Relaxed surfaces of Sn2AgNa3F10O2H2 (P1)

Miller indices refer to the conventional cell with roughly a = 5.3 Å, b = 4.7 Å, c = 10.3 Å, alpha = 90.0°, beta = 90.0°, gamma = 90.0°. A slab's termination, or an adsorbate's site, needn't be the most stable one. Unless it was free, the lattice is the bulk crystal's, which may come from another functional.

A (001) slab (2 Ag, 20 F, 4 H, 6 Na, 4 O and 4 Sn atoms), relaxed in r2SCAN with the first 20 atoms held:
40
Lattice="4.8371 0 0 -0.0446 5.3407 0 0 0 33.4643" pbc="T T F"
Na -0.003 5.307 12.502
F 1.276 1.902 12.623
F 3.429 3.512 12.593
F 3.47 1.007 13.915
Sn 2.39 2.673 14.066
F 1.246 4.285 14.131
F 1.172 1.922 15.496
H 4.407 2.759 15.542
O 3.558 3.233 15.603
Ag 4.499 5.338 15.839
Na 2.382 2.716 17.625
F 1.016 4.547 17.809
F 3.737 0.89 17.963
Sn 0.051 0.016 19.324
F 1.154 1.682 19.259
F 3.642 3.769 19.31
F 3.668 0.762 20.754
O 1.165 4.659 20.788
H 1.994 5.166 20.777
Na 2.383 2.658 20.909
Na 2.484 2.719 7.604
F 1.052 4.458 7.616
F 3.776 0.868 7.734
F 1.195 1.667 9.052
Sn 0.043 5.339 9.074
F 3.682 3.744 9.154
F 3.714 0.759 10.523
H 2.03 5.154 10.538
O 1.195 4.658 10.564
Na 2.401 2.641 10.714
Na 4.79 5.317 22.689
F 1.265 1.893 22.848
F 3.402 3.504 22.836
F 3.448 1.01 24.174
Sn 2.356 2.665 24.307
F 1.223 4.284 24.343
F 1.083 1.829 25.646
H 4.345 2.748 25.782
O 3.54 3.294 25.812
Ag 4.553 5.284 25.977

A (001) slab (2 Ag, 20 F, 4 H, 6 Na, 4 O and 4 Sn atoms), relaxed in r2SCAN with the first 20 atoms held:
40
Lattice="4.8371 0 0 -0.0446 5.3407 0 0 0 33.4426" pbc="T T F"
Na 2.412 2.712 12.534
F 1.046 4.544 12.717
F 3.767 0.886 12.871
Sn 0.081 0.012 14.232
F 1.184 1.678 14.167
F 3.672 3.766 14.219
F 3.698 0.758 15.662
O 1.195 4.656 15.696
H 2.024 5.163 15.686
Na 2.413 2.655 15.817
Na -0.003 5.307 17.625
F 1.276 1.902 17.747
F 3.429 3.512 17.717
F 3.47 1.007 19.039
Sn 2.39 2.673 19.19
F 1.246 4.285 19.254
F 1.172 1.922 20.62
H 4.407 2.759 20.666
O 3.558 3.233 20.727
Ag 4.499 5.338 20.963
Na 0.096 5.309 7.544
F 1.256 1.905 7.613
F 3.489 3.605 7.565
F 3.513 1.016 8.801
Sn 2.445 2.687 8.967
F 1.307 4.307 9.094
F 1.243 1.926 10.426
H 4.473 2.769 10.452
O 3.614 3.225 10.522
Ag 4.561 0.012 10.743
Na 2.333 2.696 22.693
F 0.982 4.544 22.964
F 3.699 0.87 23.093
F 1.096 1.688 24.378
F 3.617 3.751 24.439
Sn 0.005 0.012 24.475
F 3.588 0.815 25.835
Na 2.348 2.676 25.868
O 1.145 4.634 25.905
H 1.946 5.184 25.899

A (1-10) slab (3 Ag, 30 F, 6 H, 9 Na, 6 O and 6 Sn atoms), relaxed in r2SCAN with the first 23 atoms held:
60
Lattice="7.1757 0 0 -0.0173 10.2152 0 0 0 25.864" pbc="T T F"
H 1.249 1.522 10.994
F 0.077 5.091 11.01
F 3.067 4.875 11.254
F 3.158 8.921 11.541
F 3.034 1.497 11.582
F 5.443 6.452 12.537
F 5.498 3.579 12.621
F 5.27 -0.001 12.692
Ag 3.033 6.795 12.732
Sn 6.816 5.021 12.938
Na 6.843 8.58 12.912
Sn 3.293 0.063 12.984
Na 6.818 1.649 12.959
Na 3.234 3.457 12.994
F 0.959 3.548 13.147
F 1.31 0.05 13.15
O 0.837 6.557 13.437
O 3.549 1.525 14.316
F 3.348 8.761 14.273
H 1.052 6.494 14.385
H 4.48 1.513 14.595
F 3.307 5.082 14.61
F 6.298 4.866 14.854
F 3.971 5.35 7.455
F 6.983 8.931 8.01
F 6.949 1.591 8.077
F 2.202 3.67 8.999
F 2.008 0.05 9.091
Ag 6.991 6.836 9.119
F 2.132 6.574 9.201
Na 3.582 1.727 9.313
Sn 3.527 5.124 9.307
Na 3.522 8.591 9.342
Sn 7.171 0.124 9.36
Na 7.127 3.429 9.38
F 4.853 3.631 9.505
F 5.158 0.1 9.553
O 4.817 6.607 9.83
F 0.067 8.852 10.711
O 0.305 1.537 10.766
H 5.027 6.544 10.775
F 6.29 1.433 15.234
F 6.405 8.896 15.162
F 1.512 6.497 16.132
F 1.529 3.582 16.218
Ag 6.297 6.775 16.317
Na 2.856 8.506 16.371
Na 2.796 1.643 16.477
Na 6.45 3.342 16.481
Sn 2.862 5.023 16.539
F 1.29 10.159 16.464
Sn 6.454 10.213 16.64
F 4.184 3.543 16.783
F 4.442 10.158 16.768
O 4.139 6.543 17.017
O 6.627 1.531 17.894
F 6.554 8.703 17.896
H 4.172 6.543 17.982
F 2.327 5.011 18.404
H 6.575 1.271 18.816
